Relaxed structures from a DFT study of an ordered monolayer of the alkyne C6H10 (Ge-H* + R-C≡CH → Ge-CH=CHR*, R = butyl) on Ge(100)-(2×1), with one H on each dimer atom; 3.13 molecules per nm², 1 per cell

They can include metastable forms, forms that only their symmetry keeps from distorting, and reference structures, such as a clean host or a free molecule. Many lattices were held, and may come from another functional. Learned potentials proposed many of the starting structures, and made any amorphous part.

A slab (6 C, 14 Ge and 16 H atoms), relaxed in rev-vdW-DF2 with the first 8 atoms held:
36
Lattice="5.6567 -5.6567 0 2.8284 2.8284 0 0 0 36" pbc="T T F"
H 4.811 -3.675 1
H 6.503 -1.982 1
H 1.98 -0.848 1.007
H 3.677 0.848 1.007
Ge 5.657 -2.828 1.937
Ge 2.828 0 1.937
Ge 4.243 -1.414 3.352
Ge 1.414 1.414 3.352
Ge 2.849 -2.848 4.799
Ge 8.462 -2.807 4.796
Ge 4.238 1.416 6.168
Ge 7.071 -1.416 6.324
Ge 2.825 0.001 7.572
Ge 5.664 -2.837 7.821
Ge 4.153 -1.354 9.145
Ge 1.507 1.343 9.169
Ge 5.106 0.514 10.434
Ge 0.539 -0.505 10.49
H 5.846 -3.542 11.921
H 5.483 0.1 11.886
C 0.212 0.049 12.34
C 5.773 -4.319 12.698
H 2.973 2.086 13.1
H 4.573 -2.011 13.372
H 3.478 -3.287 13.896
C 5.579 -3.783 14.088
C 4.423 -2.777 14.158
H 6.508 -3.263 14.397
H 3.301 -0.298 14.701
H 5.429 -4.61 14.806
H 2.168 -1.531 15.289
C 4.27 -2.079 15.508
C 3.138 -1.05 15.493
H 5.223 -1.586 15.774
H 4.085 -2.83 16.299
H 3.055 -0.517 16.453

A slab (6 C, 14 Ge and 16 H atoms), relaxed in rev-vdW-DF2 with the first 8 atoms held:
36
Lattice="5.6567 -5.6567 0 2.8284 2.8284 0 0 0 36" pbc="T T F"
H 4.811 -3.675 1
H 6.503 -1.982 1
H 1.98 -0.848 1.007
H 3.677 0.848 1.007
Ge 5.657 -2.828 1.937
Ge 2.828 0 1.937
Ge 4.243 -1.414 3.352
Ge 1.414 1.414 3.352
Ge 2.85 -2.85 4.791
Ge 8.461 -2.805 4.805
Ge 1.424 -1.417 6.164
Ge 7.058 -1.408 6.33
Ge 2.843 -0.006 7.565
Ge 5.645 -2.825 7.829
Ge 1.488 1.319 9.126
Ge 4.146 -1.336 9.187
Ge 5.097 0.538 10.495
Ge 3.32 2.319 10.464
H 5.507 0.136 11.95
H 5.09 -4.401 12.008
C 5.61 -5.358 12.155
C 0.206 -0.128 13.399
H 3.558 1.745 13.552
H 3.93 -3.792 13.829
H 5.526 -3.041 13.828
C 4.848 -3.672 14.435
C 5.498 -5.036 14.656
H 2.914 -1.68 14.89
H 4.523 -0.934 14.852
H 7.663 -2.846 15.273
H 0.76 0.737 15.266
C 3.855 -1.571 15.456
C 4.494 -2.934 15.726
H 3.808 -3.553 16.332
H 5.406 -2.804 16.339
H 3.626 -1.032 16.389

A slab (6 C, 14 Ge and 16 H atoms), relaxed in rev-vdW-DF2 with the first 8 atoms held:
36
Lattice="5.6567 -5.6567 0 2.8284 2.8284 0 0 0 36" pbc="T T F"
H 4.811 -3.675 1
H 6.503 -1.982 1
H 1.98 -0.848 1.007
H 3.677 0.848 1.007
Ge 5.657 -2.828 1.937
Ge 2.828 0 1.937
Ge 4.243 -1.414 3.352
Ge 1.414 1.414 3.352
Ge 5.638 -5.636 4.793
Ge 5.676 -0.022 4.805
Ge 1.409 -1.408 6.173
Ge 7.079 -1.423 6.323
Ge 2.821 0.007 7.579
Ge 5.673 -2.847 7.818
Ge 4.197 -1.329 9.128
Ge 1.485 1.321 9.197
Ge 2.334 -2.287 10.409
Ge 3.346 2.273 10.509
H 2.755 -2.654 11.863
H 6.475 -3.144 12.222
C 2.915 2.414 12.415
C 7.327 -3.207 12.915
H 5.362 -1.334 13.145
H 0.943 -0.499 13.098
H 4.345 -2.592 13.826
C 4.975 -1.727 14.1
H 3.286 -0.338 14.12
C 6.968 -3.343 14.37
H 6.365 -4.266 14.466
C 4.12 -0.652 14.769
C 6.145 -2.185 14.971
H 4.72 0.246 14.994
H 2.226 2.154 14.967
H 6.806 -1.324 15.169
H 3.694 -1.012 15.721
H 5.764 -2.508 15.959
